Relaxed structures: Fd-3m LaPt2(100) on I-42d CuAlTe2(001)

5 cells of LaPt2(100) on 4 of CuAlTe2(001), with [01-3] along [100]; the film is strained by −2.4% and −2.4% in the plane and +3.2% along its normal. The learned potential PET-MAD placed the film on the substrate, for up to three pairs of terminations. DFT then relaxed up to 6 Å on each side of the interface, with the rest of the substrate held and the rest of the film rigid, and the same atoms of each slab alone.

The interface (28 Al, 28 Cu, 30 La, 60 Pt and 56 Te atoms), relaxed in r2SCAN+rVV10:
202
Lattice="12.0345 0 0 0 12.0345 0 0 0 46.08" pbc="T T F"
Te 4.414 4.869 6.544
Te 10.431 4.869 6.544
Te 4.414 10.886 6.544
Te 10.431 10.886 6.544
Cu 3.63 3.642 8.542
Cu 9.648 3.642 8.542
Cu 3.63 9.66 8.542
Cu 9.648 9.66 8.542
Al 5.474 5.573 8.637
Al 11.492 5.573 8.637
Al 5.474 11.591 8.637
Al 11.492 11.591 8.637
Te 4.419 1.603 9.905
Te 10.437 1.603 9.905
Te 1.518 4.511 9.863
Te 7.535 4.511 9.863
Te 4.419 7.62 9.905
Te 10.437 7.62 9.905
Te 1.518 10.528 9.863
Te 7.535 10.528 9.863
Al 0.026 3.001 11.41
Al 6.043 3.001 11.41
Cu 2.993 6.016 11.362
Cu 9.01 6.016 11.362
Al 0.026 9.018 11.41
Al 6.043 9.018 11.41
Cu 2.993 12.033 11.362
Cu 9.01 12.033 11.362
Te 1.504 1.451 12.892
Te 7.522 1.451 12.892
Te 4.513 4.566 12.892
Te 10.53 4.566 12.892
Te 1.504 7.468 12.892
Te 7.522 7.468 12.892
Te 4.513 10.584 12.892
Te 10.53 10.584 12.892
Cu 0 0 14.387
Cu 6.017 0 14.387
Al 3.009 3.009 14.387
Al 9.026 3.009 14.387
Cu 0 6.017 14.387
Cu 6.017 6.017 14.387
Al 3.009 9.026 14.387
Al 9.026 9.026 14.387
Te 4.566 1.504 15.882
Te 10.584 1.504 15.882
Te 1.451 4.513 15.882
Te 7.468 4.513 15.882
Te 4.566 7.522 15.882
Te 10.584 7.522 15.882
Te 1.451 10.53 15.882
Te 7.468 10.53 15.882
Al 3.009 0 17.377
Al 9.026 0 17.377
Cu 0 3.009 17.377
Cu 6.017 3.009 17.377
Al 3.009 6.017 17.377
Al 9.026 6.017 17.377
Cu 0 9.026 17.377
Cu 6.017 9.026 17.377
Te 1.504 1.558 18.872
Te 7.522 1.558 18.872
Te 4.513 4.459 18.872
Te 10.53 4.459 18.872
Te 1.504 7.575 18.872
Te 7.522 7.575 18.872
Te 4.513 10.477 18.872
Te 10.53 10.477 18.872
Al 0 0 20.367
Al 6.017 0 20.367
Cu 3.009 3.009 20.367
Cu 9.026 3.009 20.367
Al 0 6.017 20.367
Al 6.017 6.017 20.367
Cu 3.009 9.026 20.367
Cu 9.026 9.026 20.367
Te 4.459 1.504 21.862
Te 10.477 1.504 21.862
Te 1.558 4.513 21.862
Te 7.575 4.513 21.862
Te 4.459 7.522 21.862
Te 10.477 7.522 21.862
Te 1.558 10.53 21.862
Te 7.575 10.53 21.862
Al 0.153 2.843 23.272
Cu 2.913 6.079 23.381
Cu 8.904 6.094 23.366
Al 0.048 9.008 23.446
Al 5.936 9.02 23.358
Cu 9.154 11.861 23.4
Cu 3.038 11.996 23.379
Al 5.978 3.073 23.462
Te 10.698 4.591 24.543
Te 7.839 1.672 24.807
Te 7.827 7.994 24.775
Te 1.83 1.671 24.948
Te 1.794 7.785 24.878
Te 4.474 4.64 25.038
Te 4.52 10.564 24.976
Al 7.213 11.071 24.953
Te 10.588 10.572 25.075
Al 8.224 4.988 25.55
Cu 0.491 5.84 25.615
Cu 0.501 11.867 26.038
Cu 6.598 3.35 26.268
La 11.467 2.636 27.031
La 6.165 6.717 27.208
Te 9.576 6.472 27.64
Te 1.462 10.111 27.611
Te 7.34 10.861 27.635
Te 1.472 5.046 27.776
Al 4.898 3.688 27.915
Cu 6.107 1.511 27.979
Al 4.667 9.581 28.002
La 2.99 1.032 28.145
La 10.374 10.771 28.514
La 8.152 3.568 28.895
Pt 5.363 11.552 29.517
Pt 10.343 1.705 29.616
Pt 0.881 2.557 29.63
Pt 7.876 0.602 29.726
Pt 3.199 3.812 29.674
Pt 5.549 5.288 29.67
Pt 7.919 6.497 29.765
Pt 10.188 8.006 29.824
Pt 3.065 10.214 29.752
La 3.038 7.045 29.897
Pt 0.627 9.013 29.861
La 11.219 5.113 30.043
La 7.584 9.371 30.495
La 0.713 11.93 30.817
La 5.442 2.298 30.858
Pt 9.721 11.854 31.635
Pt 7.353 4.68 31.746
Pt 1.499 4.756 31.717
Pt 6.055 7.08 31.698
Pt 0.226 7.156 31.737
Pt 4.885 9.497 31.664
Pt 2.516 2.284 31.844
Pt 8.566 2.289 31.751
Pt 3.752 11.941 31.751
Pt 10.906 9.496 31.864
La 11.472 2.415 32.565
La 4.289 4.847 32.635
La 9.18 7.01 32.603
La 2 9.413 32.654
La 6.786 11.894 32.668
Pt 11.538 5.279 33.642
Pt 1.917 0.456 33.737
Pt 6.717 2.899 33.728
Pt 9.145 4.069 33.733
Pt 4.338 7.705 33.715
Pt 6.762 8.902 33.657
Pt 9.12 10.147 33.734
Pt 11.535 11.359 33.725
Pt 4.334 1.67 33.773
Pt 1.91 6.509 33.777
La 9.153 1.088 34.721
La 1.932 3.495 34.721
La 6.746 5.902 34.721
La 11.56 8.309 34.721
La 4.339 10.716 34.721
Pt 0.123 1.089 35.687
Pt 6.137 1.098 35.697
Pt 4.937 3.496 35.687
Pt 10.951 3.505 35.697
Pt 3.73 5.911 35.697
Pt 9.75 5.903 35.687
Pt 2.53 8.31 35.687
Pt 8.544 8.318 35.697
Pt 1.323 10.725 35.697
Pt 7.343 10.717 35.687
La 3.132 1.087 36.836
La 7.946 3.494 36.836
La 0.726 5.901 36.836
La 5.539 8.308 36.836
La 10.353 10.715 36.836
Pt 7.942 0.48 37.637
Pt 10.371 1.696 37.649
Pt 0.721 2.886 37.637
Pt 3.151 4.103 37.649
Pt 5.535 5.293 37.637
Pt 7.964 6.51 37.649
Pt 10.349 7.7 37.637
Pt 0.744 8.916 37.649
Pt 3.128 10.107 37.637
Pt 5.558 11.323 37.649
La 5.535 2.291 39.317
La 10.349 4.698 39.317
La 3.128 7.104 39.317
La 7.942 9.511 39.317
La 0.721 11.918 39.317
Pt 2.548 2.255 39.549
Pt 8.53 2.331 39.544
Pt 1.309 4.738 39.544
Pt 7.362 4.662 39.549
Pt 0.141 7.069 39.549
Pt 6.123 7.145 39.544
Pt 4.955 9.476 39.549
Pt 10.936 9.552 39.544
Pt 9.769 11.883 39.549
Pt 3.716 11.959 39.544

The strained slab of Fd-3m LaPt2(100) alone (30 La and 60 Pt atoms), relaxed in r2SCAN+rVV10:
90
Lattice="12.0345 0 0 0 12.0345 0 0 0 25.6" pbc="T T F"
La 7.572 5.209 7.107
La 1.008 5.186 7.816
La 10.563 1.228 8.017
La 0.684 8.901 8.116
Pt 8.334 2.89 8.274
La 2.574 0.699 8.444
La 5.728 8.799 8.375
Pt 10.617 6.906 8.625
La 9.334 9.764 8.915
Pt 5.522 5.523 8.983
Pt 7.923 0.174 9.055
Pt 0.623 2.877 9.129
Pt 3.269 4.094 9.098
Pt 3.127 9.846 9.125
Pt 5.387 11.565 9.06
Pt 7.955 7.017 9.153
Pt 0.096 11.325 9.323
La 5.766 2.428 9.592
La 10.16 4.525 9.984
La 3.165 7.022 10.174
Pt 0.293 7.088 10.769
Pt 7.289 4.685 11.047
Pt 9.88 11.887 11.011
Pt 8.567 2.218 11.064
Pt 2.617 2.275 11.057
Pt 1.332 4.66 11.127
Pt 6.117 7.134 11.126
Pt 3.698 11.91 11.107
Pt 11.016 9.419 11.176
Pt 4.951 9.517 11.169
La 11.722 1.983 11.811
La 1.796 9.783 11.82
La 6.871 11.71 11.778
La 9.118 7.263 11.889
La 4.388 4.584 12.052
Pt 4.405 1.668 13.029
Pt 9.174 4.085 13.027
Pt 11.511 5.341 12.997
Pt 1.885 6.564 13.029
Pt 1.973 0.523 13.117
Pt 6.777 2.853 13.05
Pt 4.311 7.679 13.077
Pt 6.739 8.875 13.113
Pt 9.142 10.112 13.075
Pt 11.539 11.327 13.108
La 9.157 1.087 14.05
La 1.937 3.494 14.05
La 6.75 5.901 14.05
La 11.564 8.308 14.05
La 4.343 10.715 14.05
Pt 0.127 1.088 15.016
Pt 6.142 1.097 15.026
Pt 4.941 3.495 15.016
Pt 10.955 3.504 15.026
Pt 3.735 5.911 15.026
Pt 9.755 5.902 15.016
Pt 2.534 8.309 15.016
Pt 8.549 8.318 15.026
Pt 1.328 10.725 15.026
Pt 7.348 10.716 15.016
La 3.137 1.087 16.164
La 7.95 3.494 16.164
La 0.73 5.9 16.164
La 5.544 8.307 16.164
La 10.357 10.714 16.164
Pt 7.946 0.479 16.966
Pt 10.376 1.695 16.978
Pt 0.726 2.886 16.966
Pt 3.155 4.102 16.978
Pt 5.54 5.293 16.966
Pt 7.969 6.509 16.978
Pt 10.353 7.7 16.966
Pt 0.748 8.916 16.978
Pt 3.133 10.106 16.966
Pt 5.562 11.323 16.978
La 5.54 2.29 18.646
La 10.353 4.697 18.646
La 3.133 7.104 18.646
La 7.946 9.511 18.646
La 0.726 11.918 18.646
Pt 2.553 2.254 18.878
Pt 8.534 2.331 18.873
Pt 1.313 4.737 18.873
Pt 7.366 4.661 18.878
Pt 0.146 7.068 18.878
Pt 6.127 7.144 18.873
Pt 4.959 9.475 18.878
Pt 10.941 9.551 18.873
Pt 9.773 11.882 18.878
Pt 3.72 11.958 18.873

The interface (28 Al, 28 Cu, 30 La, 60 Pt and 56 Te atoms), relaxed in r2SCAN+rVV10:
202
Lattice="12.0345 0 0 0 12.0345 0 0 0 48" pbc="T T F"
Te 4.414 4.869 7.325
Te 10.431 4.869 7.325
Te 4.414 10.886 7.325
Te 10.431 10.886 7.325
Cu 3.63 3.642 9.323
Cu 9.648 3.642 9.323
Cu 3.63 9.66 9.323
Cu 9.648 9.66 9.323
Al 5.474 5.573 9.418
Al 11.492 5.573 9.418
Al 5.474 11.591 9.418
Al 11.492 11.591 9.418
Te 1.518 4.511 10.644
Te 7.535 4.511 10.644
Te 1.518 10.528 10.644
Te 7.535 10.528 10.644
Te 4.419 1.603 10.686
Te 10.437 1.603 10.686
Te 4.419 7.62 10.686
Te 10.437 7.62 10.686
Cu 2.993 6.016 12.143
Cu 9.01 6.016 12.143
Cu 2.993 12.033 12.143
Cu 9.01 12.033 12.143
Al 0.026 3.001 12.191
Al 6.043 3.001 12.191
Al 0.026 9.018 12.191
Al 6.043 9.018 12.191
Te 1.504 1.451 13.673
Te 7.522 1.451 13.673
Te 4.513 4.566 13.673
Te 10.53 4.566 13.673
Te 1.504 7.468 13.673
Te 7.522 7.468 13.673
Te 4.513 10.584 13.673
Te 10.53 10.584 13.673
Cu 0 0 15.168
Cu 6.017 0 15.168
Al 3.009 3.009 15.168
Al 9.026 3.009 15.168
Cu 0 6.017 15.168
Cu 6.017 6.017 15.168
Al 3.009 9.026 15.168
Al 9.026 9.026 15.168
Te 4.566 1.504 16.663
Te 10.584 1.504 16.663
Te 1.451 4.513 16.663
Te 7.468 4.513 16.663
Te 4.566 7.522 16.663
Te 10.584 7.522 16.663
Te 1.451 10.53 16.663
Te 7.468 10.53 16.663
Al 3.009 0 18.158
Al 9.026 0 18.158
Cu 0 3.009 18.158
Cu 6.017 3.009 18.158
Al 3.009 6.017 18.158
Al 9.026 6.017 18.158
Cu 0 9.026 18.158
Cu 6.017 9.026 18.158
Te 1.504 1.558 19.653
Te 7.522 1.558 19.653
Te 4.513 4.459 19.653
Te 10.53 4.459 19.653
Te 1.504 7.575 19.653
Te 7.522 7.575 19.653
Te 4.513 10.477 19.653
Te 10.53 10.477 19.653
Al 0 0 21.148
Al 6.017 0 21.148
Cu 3.009 3.009 21.148
Cu 9.026 3.009 21.148
Al 0 6.017 21.148
Al 6.017 6.017 21.148
Cu 3.009 9.026 21.148
Cu 9.026 9.026 21.148
Te 4.459 1.504 22.643
Te 10.477 1.504 22.643
Te 1.558 4.513 22.643
Te 7.575 4.513 22.643
Te 4.459 7.522 22.643
Te 10.477 7.522 22.643
Te 1.558 10.53 22.643
Te 7.575 10.53 22.643
Cu 8.873 0.14 24.098
Al 11.937 3.151 24.121
Cu 3.166 5.851 24.113
Cu 8.959 6.051 24.113
Al 6.124 8.942 24.132
Cu 2.992 0 24.241
Al 6.003 3.047 24.153
Al 0.077 8.914 24.213
Cu 0.862 11.107 25.329
Te 10.399 10.552 25.407
Te 1.31 1.551 25.629
Te 4.611 10.458 25.625
Te 10.54 4.793 25.676
Te 1.582 7.171 25.652
Te 7.5 7.454 25.658
Te 7.448 1.5 25.762
Te 4.383 4.3 25.806
Cu 5.442 6.422 26.775
Al 3.57 8.326 27.045
Al 8.96 3.26 27.119
Cu 5.451 0.354 27.195
Al 3.442 1.92 27.171
Cu 11.604 7.235 27.311
Te 1.741 10.347 27.641
Al 10.321 9.396 27.715
Te 7.831 9.494 28.498
La 5.943 2.614 28.987
Te 11.925 3.333 28.973
Te 6.893 5.674 28.985
La 2.437 5.433 29.12
Pt 4.598 7.371 29.066
Pt 0.052 8.933 29.205
Pt 2.446 2.304 29.339
Pt 9.11 4.019 29.354
La 4.358 10.45 29.442
Pt 6.891 11.927 29.369
La 0.12 0.145 29.666
La 9.694 7.047 29.862
Pt 5.044 5.037 30.977
Pt 7.741 9.707 31.147
Pt 8.994 0.07 31.18
Pt 2.804 0.255 31.207
Pt 10.228 2.425 31.193
Pt 11.277 4.926 31.152
Pt 0.589 7.268 31.157
Pt 6.423 7.383 31.232
Pt 1.601 9.826 31.172
Pt 4.16 2.535 31.301
La 3.462 7.532 31.92
La 10.64 9.756 31.919
La 6 0.275 32.001
La 8.091 4.789 32.023
La 1.128 2.711 32.068
Pt 10.805 0.681 33.111
Pt 3.535 4.451 33.133
Pt 10.709 6.729 33.098
Pt 8.335 7.91 33.105
Pt 3.572 10.388 33.057
Pt 8.398 1.942 33.156
Pt 5.93 3.198 33.173
Pt 1.114 5.57 33.155
Pt 5.975 9.231 33.161
Pt 1.147 11.554 33.215
La 3.522 1.324 34.124
La 10.718 3.775 34.075
La 5.867 6.223 34.065
La 1.09 8.585 34.064
La 8.361 10.966 34.081
Pt 0.512 1.359 35.108
Pt 6.53 1.359 35.113
Pt 1.716 3.766 35.113
Pt 7.733 3.766 35.108
Pt 2.919 6.173 35.108
Pt 8.937 6.173 35.113
Pt 4.123 8.58 35.113
Pt 10.14 8.579 35.108
Pt 5.326 10.986 35.108
Pt 11.344 10.987 35.113
La 9.524 1.365 36.127
La 4.711 3.771 36.127
La 11.931 6.178 36.127
La 7.117 8.585 36.127
La 2.304 10.992 36.127
Pt 4.757 0.74 37.124
Pt 2.341 1.943 37.107
Pt 11.977 3.147 37.124
Pt 9.561 4.35 37.107
Pt 7.163 5.554 37.124
Pt 4.747 6.757 37.107
Pt 2.35 7.961 37.124
Pt 11.968 9.164 37.107
Pt 9.57 10.368 37.124
Pt 7.154 11.571 37.107
La 11.903 0.172 38.155
La 7.09 2.579 38.155
La 2.276 4.986 38.155
La 9.496 7.393 38.155
La 4.683 9.799 38.155
Pt 2.978 0.115 39.099
Pt 8.991 0.141 39.091
Pt 4.177 2.548 39.091
Pt 10.199 2.522 39.099
Pt 5.385 4.928 39.099
Pt 11.398 4.955 39.091
Pt 0.571 7.335 39.099
Pt 6.584 7.362 39.091
Pt 7.792 9.742 39.099
Pt 1.77 9.769 39.091
La 5.698 0.264 40.436
La 0.884 2.671 40.436
La 8.105 5.078 40.436
La 3.291 7.485 40.436
La 10.512 9.891 40.436
Pt 8.049 2.11 40.71
Pt 3.236 4.516 40.71
Pt 10.456 6.923 40.71
Pt 5.642 9.33 40.71
Pt 0.829 11.737 40.71

The strained slab of Fd-3m LaPt2(100) alone (30 La and 60 Pt atoms), relaxed in r2SCAN+rVV10:
90
Lattice="12.0345 0 0 0 12.0345 0 0 0 25.6" pbc="T T F"
Pt 2.005 2.05 7.242
Pt 9.225 4.456 7.242
Pt 4.409 6.861 7.242
Pt 11.629 9.268 7.242
Pt 6.817 11.677 7.243
La 11.733 0.194 7.511
La 6.92 2.601 7.51
La 2.098 5.011 7.502
La 9.313 7.419 7.5
La 4.505 9.823 7.506
Pt 8.986 0.046 8.827
Pt 2.979 0.08 8.829
Pt 4.173 2.454 8.827
Pt 10.2 2.487 8.831
Pt 5.386 4.894 8.831
Pt 11.393 4.862 8.825
Pt 0.571 7.3 8.829
Pt 6.579 7.268 8.824
Pt 1.765 9.673 8.825
Pt 7.791 9.708 8.828
La 5.862 0.123 9.805
La 1.05 2.531 9.804
La 8.27 4.938 9.804
La 3.455 7.342 9.804
La 10.675 9.748 9.803
Pt 10.714 0.708 10.814
Pt 8.302 1.911 10.769
Pt 5.901 3.115 10.815
Pt 3.488 4.317 10.77
Pt 1.087 5.521 10.815
Pt 10.709 6.724 10.769
Pt 8.307 7.928 10.814
Pt 5.894 9.131 10.768
Pt 3.492 10.335 10.814
Pt 1.08 11.539 10.767
La 3.488 1.315 11.806
La 10.709 3.723 11.807
La 5.896 6.13 11.806
La 1.082 8.537 11.807
La 8.303 10.944 11.806
Pt 0.491 1.31 12.794
Pt 6.508 1.31 12.799
Pt 1.694 3.717 12.799
Pt 7.711 3.717 12.794
Pt 2.898 6.124 12.794
Pt 8.915 6.124 12.799
Pt 4.101 8.531 12.799
Pt 10.118 8.531 12.794
Pt 5.304 10.938 12.794
Pt 11.322 10.938 12.799
La 9.503 1.316 13.813
La 4.689 3.723 13.813
La 11.909 6.13 13.813
La 7.096 8.537 13.813
La 2.282 10.944 13.813
Pt 4.735 0.692 14.81
Pt 2.319 1.895 14.793
Pt 11.956 3.098 14.81
Pt 9.539 4.302 14.793
Pt 7.142 5.505 14.81
Pt 4.726 6.709 14.793
Pt 2.328 7.912 14.81
Pt 11.946 9.116 14.793
Pt 9.549 10.319 14.81
Pt 7.133 11.523 14.793
La 11.882 0.123 15.841
La 7.068 2.53 15.841
La 2.254 4.937 15.841
La 9.475 7.344 15.841
La 4.661 9.751 15.841
Pt 2.956 0.066 16.785
Pt 8.969 0.093 16.777
Pt 4.155 2.499 16.777
Pt 10.177 2.473 16.785
Pt 5.363 4.88 16.785
Pt 11.376 4.906 16.777
Pt 0.549 7.287 16.785
Pt 6.562 7.313 16.777
Pt 1.748 9.72 16.777
Pt 7.77 9.694 16.785
La 5.676 0.215 18.122
La 0.862 2.622 18.122
La 8.083 5.029 18.122
La 3.269 7.436 18.122
La 10.49 9.843 18.122
Pt 8.027 2.061 18.396
Pt 3.214 4.468 18.396
Pt 10.434 6.875 18.396
Pt 5.621 9.282 18.396
Pt 0.807 11.689 18.396

The interface (28 Al, 28 Cu, 30 La, 60 Pt and 56 Te atoms), relaxed in r2SCAN+rVV10:
202
Lattice="12.0345 0 0 0 12.0345 0 0 0 48" pbc="T T F"
Te 4.414 4.869 7.35
Te 10.431 4.869 7.35
Te 4.414 10.886 7.35
Te 10.431 10.886 7.35
Cu 3.63 3.642 9.348
Cu 9.648 3.642 9.348
Cu 3.63 9.66 9.348
Cu 9.648 9.66 9.348
Al 5.474 5.573 9.442
Al 11.492 5.573 9.442
Al 5.474 11.591 9.442
Al 11.492 11.591 9.442
Te 4.419 1.603 10.711
Te 10.437 1.603 10.711
Te 1.518 4.511 10.669
Te 7.535 4.511 10.669
Te 4.419 7.62 10.711
Te 10.437 7.62 10.711
Te 1.518 10.528 10.669
Te 7.535 10.528 10.669
Al 0.026 3.001 12.216
Al 6.043 3.001 12.216
Cu 2.993 6.016 12.168
Cu 9.01 6.016 12.168
Al 0.026 9.018 12.216
Al 6.043 9.018 12.216
Cu 2.993 12.033 12.168
Cu 9.01 12.033 12.168
Te 1.504 1.451 13.698
Te 7.522 1.451 13.698
Te 4.513 4.566 13.698
Te 10.53 4.566 13.698
Te 1.504 7.468 13.698
Te 7.522 7.468 13.698
Te 4.513 10.584 13.698
Te 10.53 10.584 13.698
Cu 0 0 15.193
Cu 6.017 0 15.193
Al 3.009 3.009 15.193
Al 9.026 3.009 15.193
Cu 0 6.017 15.193
Cu 6.017 6.017 15.193
Al 3.009 9.026 15.193
Al 9.026 9.026 15.193
Te 4.566 1.504 16.688
Te 10.584 1.504 16.688
Te 1.451 4.513 16.688
Te 7.468 4.513 16.688
Te 4.566 7.522 16.688
Te 10.584 7.522 16.688
Te 1.451 10.53 16.688
Te 7.468 10.53 16.688
Al 3.009 0 18.183
Al 9.026 0 18.183
Cu 0 3.009 18.183
Cu 6.017 3.009 18.183
Al 3.009 6.017 18.183
Al 9.026 6.017 18.183
Cu 0 9.026 18.183
Cu 6.017 9.026 18.183
Te 1.504 1.558 19.678
Te 7.522 1.558 19.678
Te 4.513 4.459 19.678
Te 10.53 4.459 19.678
Te 1.504 7.575 19.678
Te 7.522 7.575 19.678
Te 4.513 10.477 19.678
Te 10.53 10.477 19.678
Al 0 0 21.173
Al 6.017 0 21.173
Cu 3.009 3.009 21.173
Cu 9.026 3.009 21.173
Al 0 6.017 21.173
Al 6.017 6.017 21.173
Cu 3.009 9.026 21.173
Cu 9.026 9.026 21.173
Te 4.459 1.504 22.668
Te 10.477 1.504 22.668
Te 1.558 4.513 22.668
Te 7.575 4.513 22.668
Te 4.459 7.522 22.668
Te 10.477 7.522 22.668
Te 1.558 10.53 22.668
Te 7.575 10.53 22.668
Cu 2.866 0.121 24.112
Al 6.064 3.004 24.114
Cu 2.802 6.17 24.141
Cu 8.957 0.062 24.246
Al 11.924 3.126 24.187
Cu 9.092 5.919 24.225
Al 6.133 8.864 24.215
Al 0.038 9.003 24.264
Cu 6.832 11.157 25.247
Te 4.768 4.9 25.33
Te 4.385 10.473 25.357
Te 1.233 1.404 25.54
Te 10.473 10.563 25.728
Te 7.389 1.551 25.803
Te 7.74 7.422 25.784
Te 1.583 7.611 25.827
Te 10.41 4.374 25.925
Cu 6.595 5.507 27.117
Cu 11.407 0.514 27.262
Al 9.358 2.21 27.484
Al 9.579 8.671 27.511
Cu 11.883 7.311 27.589
Te 1.953 3.353 27.698
Al 4.359 4.322 27.773
Te 7.386 10.606 27.788
Te 1.488 10.79 27.786
Al 4.088 9.762 27.859
Te 8.311 5.611 29.042
La 11.303 4.279 29.192
Pt 10.585 1.478 29.487
Pt 8.243 2.935 29.641
Pt 5.759 3.999 29.647
Pt 10.429 7.578 29.571
Pt 3.224 5.23 29.737
Pt 8.155 8.931 29.705
Pt 5.636 10.036 29.69
Pt 0.88 0.377 29.768
Pt 0.889 6.493 29.804
Pt 3.26 11.172 29.794
La 5.523 7.124 29.915
La 3.461 2.095 30.235
La 0.692 9.351 30.403
La 8.175 11.981 30.416
Pt 0.289 2.247 31.624
Pt 6.363 2.22 31.659
Pt 1.516 4.611 31.723
Pt 7.444 4.725 31.702
Pt 2.762 7.016 31.73
Pt 8.64 7.1 31.699
Pt 3.969 9.414 31.745
Pt 9.945 9.434 31.711
Pt 5.134 11.858 31.69
Pt 11.073 11.903 31.715
La 9.419 2.515 32.341
La 11.589 6.814 32.437
La 4.552 4.657 32.497
La 6.9 9.39 32.553
La 2.075 11.853 32.552
Pt 6.928 0.427 33.639
Pt 4.506 1.643 33.627
Pt 2.092 2.793 33.631
Pt 2.064 8.854 33.633
Pt 11.724 4.004 33.682
Pt 9.29 5.266 33.687
Pt 6.873 6.455 33.685
Pt 4.467 7.645 33.712
Pt 11.724 10.054 33.656
Pt 9.305 11.271 33.652
La 11.659 1.036 34.584
La 6.913 3.398 34.574
La 2.086 5.849 34.594
La 9.343 8.261 34.572
La 4.503 10.674 34.603
Pt 2.691 1.028 35.633
Pt 8.708 1.027 35.63
Pt 3.894 3.434 35.63
Pt 9.912 3.434 35.633
Pt 5.098 5.841 35.633
Pt 11.115 5.841 35.63
Pt 0.284 8.248 35.633
Pt 6.301 8.248 35.63
Pt 1.488 10.655 35.63
Pt 7.505 10.655 35.633
La 5.699 1.028 36.62
La 0.885 3.434 36.62
La 8.106 5.841 36.62
La 3.292 8.248 36.62
La 10.513 10.655 36.62
Pt 0.882 0.417 37.654
Pt 10.497 1.632 37.669
Pt 8.102 2.824 37.654
Pt 5.683 4.039 37.669
Pt 3.289 5.231 37.654
Pt 0.87 6.446 37.669
Pt 10.509 7.638 37.654
Pt 8.09 8.853 37.669
Pt 5.695 10.045 37.654
Pt 3.277 11.26 37.669
La 3.288 2.219 38.626
La 10.508 4.626 38.626
La 5.695 7.033 38.626
La 0.881 9.44 38.626
La 8.102 11.847 38.626
Pt 6.278 2.191 39.615
Pt 0.302 2.257 39.615
Pt 1.464 4.598 39.615
Pt 7.523 4.665 39.615
Pt 8.685 7.005 39.615
Pt 2.709 7.071 39.615
Pt 3.871 9.412 39.615
Pt 9.93 9.478 39.615
Pt 11.091 11.819 39.615
Pt 5.116 11.885 39.615
La 9.312 2.213 40.604
La 4.498 4.62 40.604
La 11.719 7.027 40.604
La 6.905 9.434 40.604
La 2.091 11.841 40.604

The strained slab of Fd-3m LaPt2(100) alone (30 La and 60 Pt atoms), relaxed in r2SCAN+rVV10:
90
Lattice="12.0345 0 0 0 12.0345 0 0 0 24" pbc="T T F"
Pt 0.89 0.399 6.621
Pt 10.476 1.612 6.627
Pt 8.114 2.809 6.624
Pt 5.662 4.017 6.627
Pt 3.298 5.212 6.621
Pt 0.849 6.426 6.629
Pt 10.516 7.617 6.623
Pt 8.067 8.832 6.626
Pt 5.703 10.025 6.621
Pt 3.251 11.233 6.63
La 10.502 4.616 6.826
La 0.861 9.427 6.824
La 3.277 2.204 6.861
La 5.682 7.021 6.857
La 8.086 11.839 6.862
Pt 0.274 2.215 8.517
Pt 6.288 2.195 8.515
Pt 1.479 4.599 8.517
Pt 7.488 4.626 8.518
Pt 2.682 7.028 8.518
Pt 8.691 7.011 8.518
Pt 3.885 9.413 8.519
Pt 9.895 9.44 8.517
Pt 5.085 11.844 8.515
Pt 11.099 11.824 8.517
La 9.299 2.212 9.33
La 4.482 4.613 9.334
La 11.703 7.02 9.327
La 6.888 9.427 9.334
La 2.071 11.827 9.33
Pt 6.886 0.4 10.468
Pt 4.488 1.603 10.467
Pt 2.071 2.805 10.47
Pt 11.711 4.012 10.469
Pt 9.292 5.214 10.469
Pt 6.895 6.418 10.471
Pt 4.479 7.62 10.471
Pt 2.082 8.823 10.469
Pt 11.698 10.026 10.469
Pt 9.302 11.233 10.469
La 11.703 1.003 11.438
La 6.89 3.41 11.438
La 2.075 5.817 11.438
La 9.297 8.224 11.438
La 4.482 10.632 11.438
Pt 2.68 1.003 12.445
Pt 8.698 1.003 12.442
Pt 3.884 3.409 12.442
Pt 9.901 3.41 12.445
Pt 5.087 5.817 12.445
Pt 11.105 5.816 12.442
Pt 0.273 8.223 12.445
Pt 6.291 8.223 12.442
Pt 1.477 10.63 12.442
Pt 7.494 10.63 12.445
La 5.689 1.003 13.433
La 0.875 3.41 13.433
La 8.095 5.817 13.433
La 3.282 8.223 13.433
La 10.502 10.63 13.433
Pt 0.871 0.392 14.467
Pt 10.487 1.607 14.482
Pt 8.092 2.799 14.467
Pt 5.673 4.014 14.482
Pt 3.278 5.206 14.467
Pt 0.859 6.421 14.482
Pt 10.499 7.613 14.467
Pt 8.08 8.828 14.482
Pt 5.685 10.02 14.467
Pt 3.266 11.235 14.482
La 3.277 2.194 15.438
La 10.498 4.601 15.438
La 5.684 7.008 15.438
La 0.87 9.415 15.438
La 8.091 11.822 15.438
Pt 0.292 2.233 16.428
Pt 6.267 2.166 16.427
Pt 1.453 4.573 16.427
Pt 7.513 4.64 16.428
Pt 2.699 7.047 16.428
Pt 8.674 6.98 16.427
Pt 3.86 9.387 16.427
Pt 9.92 9.454 16.428
Pt 11.081 11.794 16.427
Pt 5.106 11.861 16.428
La 9.302 2.189 17.417
La 4.488 4.596 17.417
La 11.709 7.003 17.417
La 6.895 9.409 17.417
La 2.081 11.816 17.417
